Relaxed structures from a DFT study of these cases:
- an O vacancy with added 2 F near the interface of amorphous Al2O3 on amorphous InGaZnO4
- an O vacancy near the interface of amorphous Al2O3 on amorphous InGaZnO4

They can include metastable forms and reference structures, such as a clean host or a free molecule. Learned potentials proposed many of the starting structures, and made any amorphous part.

A periodic cell (Al52F2Ga20In20O157Zn20), relaxed in r2SCAN:
271
Lattice="11 0 0 0 11 0 0 0 25.6374" pbc="T T T"
O 7.616 9.421 0.072
Ga 8.435 3.638 0.221
O 0.187 9.929 0.19
In 2.655 4.037 0.517
Zn 3.462 0.576 0.694
F 5.268 8.746 0.74
F 6.72 6.888 0.818
Zn 6.48 10.718 0.813
In 9.35 9.028 1.038
Ga 5.806 5.164 1.137
O 9.034 5.21 1.082
O 3.995 5.566 1.134
In 10.952 6.12 1.095
In 3.461 7.637 1.126
O 1.339 7.751 1.106
O 5.807 3.19 1.228
O 9.166 2.587 1.607
Zn 0.074 2.873 1.646
O 0.393 0.905 1.74
O 3.042 2.252 1.669
O 3.18 9.933 1.74
Zn 1.323 9.765 1.827
O 1.011 4.494 2.134
O 5.683 0.235 2.471
O 9.633 7.472 2.515
O 8.738 10.481 2.522
Ga 5.812 2.066 2.613
O 6.39 5.488 2.935
Zn 8.461 5.755 2.903
Ga 10.284 0.291 3.076
O 4.295 7.686 3.086
Ga 2.828 2.013 3.475
Zn 8.86 2.855 3.482
O 0.326 9.712 3.519
In 4.2 9.88 3.582
O 1.071 6.71 3.698
O 7.19 2.02 3.816
O 4.597 2.652 3.916
Ga 1.328 4.868 3.961
Ga 10.715 7.94 3.953
Zn 5.002 4.659 4.059
In 7.364 10.868 4.194
O 2.875 0.402 4.323
O 1.558 3.001 4.318
O 9.344 4.53 4.253
Zn 2.889 7.089 4.299
In 6.032 7.307 4.313
O 10.072 1.431 4.503
O 5.98 9.361 4.527
O 3.2 5.148 4.56
Zn 1.522 10.147 5.037
O 7.906 6.881 5.061
O 2.919 8.813 5.144
Ga 5.685 2.391 5.547
O 6.184 4.182 5.577
O 8.735 10.047 5.564
Zn 0.099 2.942 5.654
O 10.638 8.094 5.756
O 0.844 4.91 5.896
O 6.564 0.871 5.966
In 8.291 4.968 5.978
O 5.006 6.784 6.118
In 2.764 4.063 6.416
In 9.759 0.543 6.524
O 4.111 2.337 6.603
In 8.67 8.214 6.636
Zn 0.289 6.534 6.745
O 0.805 10.735 6.751
Zn 2.728 0.908 7.036
O 9.696 2.639 7.028
In 3.869 8.282 6.95
O 1.471 2.519 7.165
O 4.138 10.38 7.313
Zn 5.646 5.379 7.387
O 9.419 6.278 7.41
O 1.731 7.679 7.624
In 6.35 10.802 7.697
O 7.428 4.441 7.819
O 7.021 8.791 7.825
Ga 0.796 9.288 7.923
O 3.982 4.509 8.055
O 8.417 0.417 8.184
In 8.065 2.558 8.531
O 6.051 1.88 8.646
Ga 4.376 2.7 8.564
O 10.095 9.029 8.63
In 0.23 3.047 8.794
Zn 8.543 5.514 9.047
O 3.299 1.157 9.095
O 4.178 8.317 9.059
Ga 3.853 10.215 9.221
O 5.912 6.106 9.268
O 1.935 9.756 9.365
O 10.922 1.111 9.523
Zn 2.24 7.595 9.593
O 9.435 3.805 9.66
In 6.29 8.135 9.676
O 5.67 10.392 9.829
O 1.675 3.898 10.007
In 9.333 10.946 10.047
Zn 1.628 0.531 10.09
O 8.308 7.062 10.242
Ga 9.973 7.903 10.154
Ga 4.674 5.272 10.323
O 4.521 3.405 10.39
O 0.474 6.924 10.392
Zn 6.079 1.282 10.554
O 8.033 1.53 10.604
O 3.19 6.393 10.764
Ga 2.86 3.011 11.197
O 9.742 9.367 11.323
In 1.19 5.325 11.606
O 2.17 1.396 11.682
In 9.187 2.857 11.73
O 3.403 9.346 11.802
O 5.431 5.912 12.005
Zn 7.525 6.279 11.976
Ga 4.229 7.494 11.963
O 5.912 8.465 11.96
O 5.207 1.214 12.24
O 10.962 3.665 12.272
O 8.122 4.539 12.404
Zn 5.022 10.313 12.363
O 2.823 4.231 12.547
O 10.106 1.041 12.733
Ga 0.927 1.263 13.014
Ga 9.806 8.95 13.132
O 8.321 7.744 13.234
Ga 2.303 9.114 13.294
Zn 4.356 4.886 13.42
O 0.557 8.283 13.412
O 3.265 7.352 13.497
O 0.575 5.622 13.645
Ga 5.936 2.031 13.674
O 7.79 2.18 13.758
Ga 6.709 8.434 13.769
O 1.551 10.752 13.87
O 5.875 3.835 14.02
Al 0.07 3.995 14.065
Al 7.755 4.056 14.059
O 6.273 10.19 14.051
O 0.973 2.49 14.335
Al 0.662 6.997 14.649
O 9.509 9.935 14.638
In 9.324 1.067 14.776
O 9.441 3.797 14.846
O 7.481 5.58 15.039
O 3.152 9.249 15.079
O 5.749 7.609 15.219
O 4.141 5.703 15.333
Al 3.666 7.519 15.309
O 5.326 1.447 15.362
O 10.239 7.249 15.639
Al 1.976 10.454 15.6
O 1.998 6.791 15.737
Al 6.201 10.933 15.652
O 3.087 3.408 15.809
Al 5.84 5.692 15.82
Al 8.671 6.495 16.034
Al 1.425 2.526 16.069
O 0.683 4.272 16.061
Al 2.468 5.059 16.066
Al 9.857 8.984 16.13
O 7.833 0.329 16.217
O 2.268 1.002 16.29
O 0.524 9.671 16.34
Al 4.614 2.769 16.386
O 8.196 8.238 16.352
O 10.547 1.877 16.483
Al 9.831 3.581 16.667
O 5.759 4.105 16.77
O 5.56 9.76 16.789
Al 6.526 8.216 16.922
O 8.945 5.157 17.196
O 8.085 2.826 17.253
O 3.984 7.676 17.29
O 6.65 6.386 17.375
Al 7.289 4.346 17.626
O 2.771 10.181 17.701
Al 7.909 1.166 17.768
O 2.541 5.218 17.839
Al 4.223 9.322 17.843
O 4.311 1.945 17.905
O 1.564 2.587 18.044
Al 1.031 9.594 18.043
Al 2.656 1.061 18.119
Al 2.753 6.881 18.323
O 10.343 3.521 18.494
O 1.391 7.96 18.543
O 10.181 9.097 18.457
Al 10.902 1.792 18.613
Al 1.194 4.305 18.643
O 6.499 0.562 18.662
O 9.338 0.814 18.738
O 6.76 8.51 18.702
O 0.895 0.205 18.807
O 0.154 5.743 18.916
Al 7.225 6.8 19.143
Al 9.481 5.047 19.219
Al 10.718 7.445 19.246
O 7.478 4.759 19.344
O 8.967 6.843 19.316
Al 5.117 1.539 19.45
O 4.57 9.376 19.632
Al 9.492 10.29 19.615
Al 6.413 9.973 19.795
O 3.359 0.917 19.875
O 3.48 6.743 19.937
O 1.966 4.232 20.333
O 0.48 1.92 20.42
O 5.965 6.415 20.358
O 5.93 2.868 20.45
O 8.023 10.195 20.51
Al 1.004 0.196 20.687
Al 4.856 7.795 20.715
Al 6.182 4.673 20.808
O 5.6 0.388 20.897
O 9.765 4.707 20.947
O 2.126 9.755 20.859
Al 3.784 10.521 20.937
O 0.131 7.501 20.968
O 10.491 10.338 21.018
Al 2.976 5.497 21.087
O 6.231 8.808 21.396
Al 1.327 3.002 21.456
Al 6.623 1.727 21.735
O 4.413 4.668 21.799
Al 0.07 5.792 21.783
Al 1.679 8.168 21.767
O 3.669 8.146 22.044
O 1.825 6.298 22.143
O 8.239 2.424 22.201
Al 7.6 9.622 22.15
Al 8.873 4.241 22.431
O 7.145 4.894 22.356
O 1 0.467 22.497
O 2.702 2.441 22.497
O 0.506 4.008 22.607
O 3.86 10.942 22.748
Al 10.611 10.241 22.819
Al 4.152 3.32 22.937
O 9.097 9.099 22.939
O 7.172 0.228 22.991
O 9.823 5.982 23.04
O 5.542 2.201 23.116
O 0.77 8.862 23.247
Al 2.449 0.837 23.302
Al 5.416 0.071 23.658
Al 8.519 1.504 23.739
Al 9.319 7.491 23.715
Al 4.197 8.175 23.695
Al 6.596 5.796 23.803
O 5.551 9.325 23.996
O 9.97 0.526 24.097
O 7.639 7.193 24.078
O 9.366 3.648 24.156
O 5.213 6.824 24.228
Al 0.143 3.926 24.298
O 4.112 3.465 24.695
O 2.846 8.274 24.797
O 2.098 0.526 24.958
Al 1.022 8.457 24.999
O 7.519 2.071 25.087
Al 5.771 2.652 25.081
O 6.666 4.567 25.106
Al 6.476 8.149 25.117
O 1.076 5.136 25.178
O 10.281 7.648 25.203
O 5.201 0.813 25.297
O 0.545 2.562 25.333
Al 0.364 0.753 25.456

A periodic cell (Al52F2Ga20In20O157Zn20), relaxed in r2SCAN:
271
Lattice="11 0 0 0 11 0 0 0 25.6374" pbc="T T T"
O 0.232 9.926 0.218
Ga 8.306 3.728 0.29
F 5.451 7.208 0.425
In 2.515 3.893 0.48
Zn 6.996 0.327 0.672
Zn 3.541 0.512 0.665
Ga 5.61 5.049 1.113
O 9.004 5.255 1.102
In 10.927 6.126 1.141
In 3.379 7.474 1.139
O 1.301 7.749 1.143
In 9.315 9.031 1.075
O 5.771 3.119 1.159
O 3.803 5.374 1.266
F 7.45 7.846 1.382
O 3.067 2.173 1.643
O 9.038 2.595 1.594
O 3.301 9.791 1.593
O 0.384 0.951 1.746
Zn 10.94 2.88 1.663
Zn 1.411 9.733 1.813
O 0.925 4.454 2.172
O 5.819 0.224 2.308
O 8.783 10.542 2.506
Ga 5.767 2.037 2.588
O 9.762 7.474 2.56
O 6.353 5.51 2.796
Zn 8.459 5.858 2.918
O 4.34 7.673 3.022
Ga 10.353 0.274 3.106
Ga 2.829 2.002 3.439
Zn 8.824 2.86 3.499
O 0.422 9.729 3.517
In 4.276 9.86 3.462
O 1.188 6.713 3.717
O 7.147 2.033 3.808
O 4.59 2.646 3.896
Zn 5.03 4.658 4.015
Ga 1.366 4.861 3.958
Ga 10.843 7.947 3.966
O 2.921 0.34 4.153
O 9.333 4.531 4.231
In 6.07 7.323 4.239
In 7.394 10.882 4.159
Zn 2.997 7.068 4.341
O 1.617 2.987 4.354
O 10.083 1.448 4.497
O 6.015 9.375 4.47
O 3.239 5.128 4.563
O 7.934 6.867 4.973
Zn 1.634 10.162 5.043
O 3.013 8.819 5.115
Ga 5.706 2.381 5.517
O 6.198 4.181 5.532
O 8.775 10.048 5.525
Zn 0.104 2.947 5.649
O 10.682 8.096 5.761
O 0.852 4.895 5.879
O 6.602 0.87 5.956
In 8.293 4.964 5.955
O 5.051 6.798 6.066
In 2.782 4.018 6.384
In 9.785 0.534 6.522
O 4.133 2.301 6.59
In 8.691 8.214 6.594
Zn 0.309 6.518 6.738
O 0.85 10.731 6.729
In 3.927 8.292 6.936
O 9.71 2.627 7.028
Zn 2.724 0.91 7.113
O 1.477 2.51 7.173
O 4.154 10.388 7.318
Zn 5.648 5.384 7.36
O 9.414 6.279 7.374
O 1.769 7.666 7.599
In 6.368 10.802 7.686
O 7.428 4.434 7.791
O 7.029 8.777 7.782
Ga 0.822 9.27 7.892
O 3.998 4.497 8.013
O 8.438 0.405 8.177
In 8.076 2.554 8.518
O 6.069 1.874 8.645
Ga 4.402 2.704 8.555
O 10.12 9.015 8.595
In 0.239 3.042 8.802
Zn 8.537 5.513 9.023
O 4.204 8.311 9.048
O 3.322 1.157 9.117
Ga 3.875 10.205 9.226
O 5.922 6.101 9.252
O 1.955 9.747 9.345
O 10.949 1.093 9.505
O 9.436 3.808 9.647
Zn 2.257 7.577 9.566
In 6.314 8.133 9.659
O 5.702 10.381 9.811
O 1.687 3.896 10.004
In 9.35 10.953 10.045
Zn 1.643 0.503 10.111
Ga 9.989 7.899 10.122
O 8.318 7.064 10.221
Ga 4.696 5.279 10.335
O 4.53 3.414 10.376
O 0.485 6.91 10.365
Zn 6.096 1.266 10.555
O 8.046 1.53 10.593
O 3.204 6.4 10.758
Ga 2.874 3.005 11.189
O 9.759 9.359 11.296
In 1.197 5.321 11.601
O 2.17 1.397 11.689
In 9.182 2.861 11.734
O 3.396 9.362 11.807
O 5.44 5.923 12.007
Zn 7.532 6.288 11.973
Ga 4.23 7.506 11.963
O 5.906 8.477 11.957
O 5.212 1.217 12.235
O 10.959 3.668 12.265
O 8.117 4.545 12.397
Zn 5.011 10.32 12.387
O 2.837 4.233 12.532
O 10.107 1.046 12.726
Ga 0.927 1.266 13.026
Ga 9.802 8.944 13.106
O 8.309 7.754 13.214
Ga 2.296 9.121 13.305
Zn 4.351 4.897 13.429
O 0.552 8.281 13.405
O 3.267 7.36 13.496
O 0.582 5.618 13.636
Ga 5.929 2.034 13.681
O 7.785 2.184 13.75
Ga 6.697 8.437 13.772
O 1.535 10.753 13.89
O 5.87 3.838 14.011
Al 0.063 3.998 14.062
Al 7.746 4.066 14.055
O 6.254 10.193 14.061
O 0.976 2.502 14.336
Al 0.652 6.992 14.642
O 9.493 9.938 14.602
In 9.31 1.069 14.774
O 9.432 3.809 14.839
O 7.465 5.59 15.033
O 3.128 9.246 15.09
O 5.738 7.615 15.221
O 4.13 5.705 15.338
Al 3.653 7.52 15.318
O 5.316 1.453 15.371
O 10.213 7.246 15.611
Al 1.956 10.449 15.63
O 1.982 6.788 15.734
Al 6.184 10.933 15.668
O 3.072 3.411 15.828
Al 5.829 5.701 15.829
Al 8.65 6.496 16.042
Al 1.407 2.527 16.08
O 0.668 4.275 16.073
Al 2.455 5.061 16.083
Al 9.837 8.984 16.08
O 7.825 0.318 16.215
O 2.249 1.004 16.306
Al 4.596 2.767 16.407
O 8.188 8.249 16.356
O 0.485 9.673 16.36
O 10.527 1.879 16.468
Al 9.812 3.579 16.664
O 5.744 4.108 16.773
O 5.533 9.756 16.797
Al 6.517 8.226 16.937
O 8.069 2.816 17.242
O 8.922 5.152 17.193
O 3.963 7.671 17.296
O 6.641 6.399 17.372
Al 7.274 4.33 17.631
O 2.742 10.172 17.705
Al 7.896 1.157 17.771
O 4.292 1.943 17.925
O 2.522 5.224 17.857
Al 4.199 9.315 17.861
Al 2.632 1.06 18.144
O 1.536 2.591 18.057
Al 0.996 9.594 18.072
Al 2.737 6.888 18.343
O 10.314 3.521 18.497
O 10.181 9.104 18.531
O 6.481 0.544 18.644
Al 10.882 1.797 18.642
Al 1.15 4.316 18.638
O 1.372 7.958 18.556
O 6.747 8.514 18.717
O 0.873 0.214 18.822
O 9.32 0.818 18.752
O 0.112 5.759 18.882
Al 9.453 5.059 19.212
Al 7.198 6.797 19.154
O 7.459 4.758 19.34
O 8.939 6.848 19.331
Al 10.695 7.45 19.271
Al 5.113 1.53 19.467
O 4.556 9.35 19.649
Al 9.475 10.304 19.648
Al 6.38 9.981 19.794
O 3.326 0.904 19.894
O 3.444 6.766 19.966
O 1.863 4.254 20.345
O 0.444 1.921 20.445
O 5.945 6.41 20.364
O 5.979 2.82 20.45
O 7.991 10.181 20.513
Al 0.988 0.203 20.709
Al 6.139 4.643 20.806
Al 4.837 7.775 20.784
O 5.557 0.368 20.872
O 9.759 4.723 20.944
O 2.083 9.757 20.851
O 0.114 7.488 20.998
Al 3.765 10.49 20.953
Al 2.933 5.487 21.062
O 10.454 10.375 21.068
Al 1.291 3.004 21.478
O 6.191 8.801 21.492
O 4.361 4.577 21.615
Al 6.574 1.672 21.814
Al 0.042 5.799 21.816
Al 1.677 8.177 21.787
O 3.619 8.238 22.066
Al 7.595 9.63 22.147
O 8.243 2.362 22.229
O 1.812 6.281 22.17
O 7.169 4.88 22.338
Al 8.852 4.214 22.389
O 1.019 0.467 22.522
O 2.689 2.463 22.503
O 0.427 3.98 22.638
O 3.888 10.92 22.778
Al 4.127 3.4 22.915
Al 10.61 10.246 22.856
O 6.98 0.13 22.997
O 9.069 9.066 22.959
O 5.598 2.437 23.116
O 9.758 5.951 23.089
Al 2.483 0.852 23.307
O 0.768 8.87 23.273
O 4.979 6.38 23.586
Al 4.164 7.886 23.701
Al 8.674 1.71 23.834
Al 6.56 5.791 23.753
Al 9.243 7.47 23.771
Al 5.369 10.76 23.768
O 10.002 0.565 24.142
O 9.298 3.547 24.194
Al 0.08 3.94 24.327
O 7.552 7.191 24.269
O 5.394 9.083 24.352
O 4.038 3.468 24.692
O 2.801 8.028 24.799
O 2.127 0.553 24.968
Al 5.665 2.581 24.987
Al 0.998 8.415 25.01
O 7.476 2.002 25.144
O 5.176 0.794 25.211
O 6.668 4.66 25.176
O 0.99 5.152 25.201
O 10.241 7.66 25.226
O 0.562 2.591 25.366
Al 6.707 8.322 25.387
Al 0.408 0.747 25.487
O 7.729 9.769 25.535

A periodic cell (Al52F2Ga20In20O157Zn20), relaxed in r2SCAN:
271
Lattice="11 0 0 0 11 0 0 0 25.6374" pbc="T T T"
O 7.589 9.406 0.107
O 0.2 9.928 0.205
Ga 8.515 3.562 0.284
In 2.761 4.134 0.642
Zn 3.504 0.59 0.659
F 5.722 7.617 0.746
Zn 6.693 10.912 0.777
O 9.104 5.179 1.001
In 9.374 9.018 1.031
In 0.028 6.116 1.09
In 3.505 7.714 1.089
O 1.39 7.771 1.102
O 6.059 3.072 1.264
Ga 5.829 4.995 1.276
O 3.043 2.209 1.656
O 9.254 2.538 1.657
Zn 0.176 2.848 1.658
O 3.304 9.89 1.66
O 0.468 0.866 1.771
Zn 1.403 9.807 1.839
O 4.173 4.943 2.051
O 1.032 4.498 2.181
O 5.761 0.176 2.45
O 9.677 7.468 2.488
O 8.746 10.495 2.482
Ga 5.81 2.001 2.666
Zn 8.593 5.745 2.842
O 6.654 5.75 2.757
Ga 10.298 0.283 3.07
O 4.265 7.678 3.051
Ga 2.79 1.977 3.454
Zn 8.88 2.831 3.516
O 0.341 9.694 3.502
In 4.221 9.86 3.583
O 1.049 6.695 3.72
O 7.211 1.999 3.846
O 4.566 2.539 3.935
Zn 4.779 4.609 3.889
Ga 1.296 4.854 4.028
Ga 10.717 7.941 3.964
O 2.834 0.337 4.233
O 9.379 4.527 4.235
In 7.357 10.854 4.208
O 1.547 2.974 4.327
Zn 2.875 7.084 4.292
In 6.053 7.253 4.255
O 10.083 1.401 4.515
O 5.992 9.319 4.514
O 3.106 5.178 4.727
O 7.92 6.919 5.079
O 2.928 8.807 5.139
Zn 1.518 10.126 5.05
O 6.096 4.255 5.382
Ga 5.668 2.44 5.546
O 8.73 10.041 5.557
Zn 0.111 2.898 5.678
O 10.63 8.097 5.77
In 8.263 5.001 5.911
O 6.515 0.89 5.974
O 0.766 4.866 5.956
O 5.033 6.816 6.095
In 9.764 0.513 6.534
In 2.727 4.092 6.52
O 4.113 2.383 6.648
In 8.647 8.216 6.645
Zn 0.242 6.522 6.765
O 0.808 10.722 6.759
In 3.882 8.285 6.939
Zn 2.735 0.918 7.091
O 9.714 2.595 7.053
O 1.476 2.503 7.206
Zn 5.629 5.391 7.315
O 4.119 10.382 7.327
O 9.363 6.276 7.423
O 1.724 7.66 7.62
O 7.372 4.374 7.693
In 6.329 10.809 7.703
O 7.007 8.805 7.831
Ga 0.794 9.269 7.922
O 4.006 4.543 8.124
O 8.407 0.396 8.183
In 8.055 2.536 8.508
Ga 4.387 2.695 8.596
O 10.092 9.023 8.635
O 6.051 1.868 8.674
In 0.189 3.048 8.809
Zn 8.407 5.505 9.007
O 3.306 1.148 9.121
O 4.186 8.296 9.051
O 5.979 6.081 9.235
Ga 3.847 10.193 9.244
O 1.931 9.745 9.367
O 10.909 1.114 9.553
O 9.367 3.815 9.643
Zn 2.233 7.579 9.58
In 6.296 8.129 9.677
O 5.662 10.377 9.844
O 1.659 3.898 9.999
In 9.326 10.927 10.044
Zn 1.621 0.526 10.09
Ga 4.67 5.269 10.247
O 8.294 7.059 10.243
Ga 9.962 7.885 10.152
O 4.516 3.398 10.411
O 0.471 6.918 10.391
Zn 6.084 1.261 10.575
O 8.032 1.507 10.609
O 3.195 6.383 10.74
Ga 2.847 3.015 11.2
O 9.738 9.352 11.325
In 1.176 5.322 11.602
O 2.16 1.399 11.682
In 9.169 2.851 11.725
O 3.404 9.339 11.788
Ga 4.231 7.477 11.947
O 5.429 5.9 11.962
Zn 7.516 6.271 11.971
O 5.911 8.455 11.967
O 5.2 1.203 12.254
O 10.948 3.656 12.261
O 8.118 4.537 12.412
Zn 5.022 10.302 12.367
O 2.803 4.235 12.551
O 10.098 1.038 12.744
Ga 0.918 1.261 13.012
Ga 9.803 8.943 13.135
O 8.321 7.734 13.244
Ga 2.305 9.108 13.285
Zn 4.36 4.885 13.391
O 0.559 8.28 13.411
O 3.272 7.351 13.487
O 0.553 5.619 13.637
Ga 5.929 2.031 13.681
O 7.783 2.179 13.766
Ga 6.708 8.428 13.773
O 1.552 10.748 13.861
O 5.868 3.837 14.021
Al 0.062 3.99 14.055
Al 7.752 4.053 14.065
O 6.273 10.183 14.058
O 0.968 2.489 14.334
Al 0.659 6.991 14.644
O 9.512 9.929 14.643
In 9.32 1.064 14.778
O 9.44 3.796 14.849
O 7.479 5.575 15.048
O 3.151 9.245 15.077
O 5.75 7.604 15.227
O 4.14 5.7 15.327
Al 3.665 7.514 15.304
O 5.325 1.445 15.371
O 10.24 7.247 15.64
Al 1.972 10.453 15.589
O 1.997 6.786 15.727
Al 6.201 10.929 15.657
O 3.085 3.405 15.812
Al 5.835 5.688 15.821
Al 8.673 6.495 16.033
Al 1.425 2.526 16.068
O 0.685 4.272 16.064
Al 2.47 5.059 16.066
Al 9.863 8.979 16.135
O 7.833 0.331 16.219
O 2.262 0.997 16.293
O 0.532 9.664 16.345
Al 4.612 2.77 16.39
O 8.198 8.234 16.367
O 10.548 1.879 16.489
Al 9.834 3.586 16.666
O 5.756 4.104 16.775
O 5.564 9.756 16.798
Al 6.525 8.209 16.932
O 8.948 5.162 17.202
O 8.084 2.836 17.255
O 3.983 7.675 17.296
O 6.645 6.38 17.386
Al 7.286 4.355 17.632
O 2.778 10.188 17.72
Al 7.905 1.177 17.765
O 2.55 5.22 17.841
Al 4.224 9.319 17.848
O 4.305 1.953 17.912
O 1.567 2.588 18.047
Al 1.046 9.594 18.049
Al 2.658 1.064 18.123
Al 2.77 6.876 18.344
O 10.346 3.527 18.493
O 10.194 9.094 18.455
Al 10.901 1.798 18.604
Al 1.201 4.307 18.644
O 1.409 7.961 18.561
O 6.491 0.574 18.652
O 9.335 0.823 18.734
O 6.747 8.503 18.719
O 0.879 0.206 18.81
O 0.162 5.748 18.905
Al 9.489 5.054 19.207
Al 7.23 6.795 19.153
Al 10.725 7.444 19.245
O 8.973 6.848 19.314
O 7.479 4.767 19.353
Al 5.111 1.551 19.457
O 4.576 9.378 19.641
Al 9.504 10.296 19.594
Al 6.401 9.995 19.779
O 3.358 0.921 19.884
O 3.511 6.731 19.955
O 1.973 4.24 20.342
O 0.482 1.933 20.422
O 5.993 6.428 20.401
O 5.931 2.879 20.457
O 8.023 10.184 20.466
Al 0.985 0.21 20.689
Al 4.876 7.804 20.744
Al 6.189 4.678 20.834
O 2.094 9.773 20.84
O 5.607 0.399 20.887
O 9.787 4.717 20.934
Al 3.767 10.511 20.94
O 0.127 7.498 20.971
O 10.464 10.352 21.03
Al 2.993 5.492 21.107
Al 1.339 3.006 21.463
O 6.221 8.842 21.463
Al 6.632 1.728 21.73
O 4.422 4.66 21.833
Al 0.086 5.791 21.787
Al 1.668 8.185 21.754
O 3.638 8.236 22.007
O 1.838 6.314 22.146
Al 7.632 9.667 22.108
O 8.255 2.425 22.154
Al 8.903 4.243 22.412
O 7.177 4.886 22.381
O 0.998 0.474 22.497
O 2.705 2.461 22.533
O 0.505 4.004 22.614
O 3.869 10.966 22.744
Al 10.604 10.237 22.824
O 7.17 0.229 22.977
Al 4.156 3.33 23
O 9.823 5.959 23.043
O 9.062 9.054 22.953
O 5.557 2.2 23.128
O 0.752 8.862 23.241
Al 2.447 0.843 23.304
Al 5.422 0.148 23.66
Al 8.613 1.604 23.72
Al 4.174 8.252 23.653
Al 6.628 5.794 23.812
Al 9.359 7.463 23.751
O 5.354 6.969 23.875
O 9.966 0.495 24.085
O 9.365 3.56 24.121
O 5.448 9.429 24.179
Al 0.156 3.871 24.311
O 7.746 7.086 24.331
O 4.148 3.424 24.767
O 2.867 8.443 24.777
Al 6.518 8.221 24.931
O 2.11 0.517 24.956
Al 1.054 8.491 25.001
O 7.566 2.063 25.085
Al 5.808 2.652 25.113
O 6.58 4.643 25.178
O 1.066 5.047 25.221
O 10.341 7.65 25.209
O 5.256 0.855 25.321
O 0.463 2.495 25.337
Al 0.379 0.724 25.466
F 3.577 6 25.547
